Relaxed structures from a DFT study of gaseous WO2(OH)2; name: dihydroxodioxotungsten

They can include metastable forms and fragments. An ion may have rearranged or come apart. Learned potentials proposed many of the starting structures.

The neutral form of WO2(OH)2 (2 H, 4 O and 1 W atoms, singlet), relaxed in ωB97X-D3(BJ):
7
pbc="F F F"
W 0.215 0.287 0.035
O 1.915 0.252 0.066
O -0.312 1.896 0.194
O -0.474 -0.722 1.469
H 0.041 -1.295 2.042
O -0.378 -0.42 -1.608
H -1.007 0.002 -2.198

The cation of WO2(OH)2 (2 H, 4 O and 1 W atoms, charge +1, doublet), relaxed in ωB97X-D3(BJ):
7
pbc="F F F"
W 0.267 0.173 -0.015
O 2.089 0.159 -0.319
O 0.025 1.797 0.288
O -0.163 -0.85 1.419
H -0.412 -0.825 2.353
O -0.641 -0.378 -1.485
H -1.165 -0.076 -2.24

The anion of WO2(OH)2 (2 H, 4 O and 1 W atoms, charge -1, doublet), relaxed in ωB97X-D3(BJ):
7
pbc="F F F"
W 0.346 0.586 0.194
O 2.078 0.704 0.061
O -0.464 2.122 0.316
O -0.278 -0.774 1.486
H -0.723 -1.486 1.01
O -0.507 -0.711 -1.075
H -0.452 -0.441 -1.992
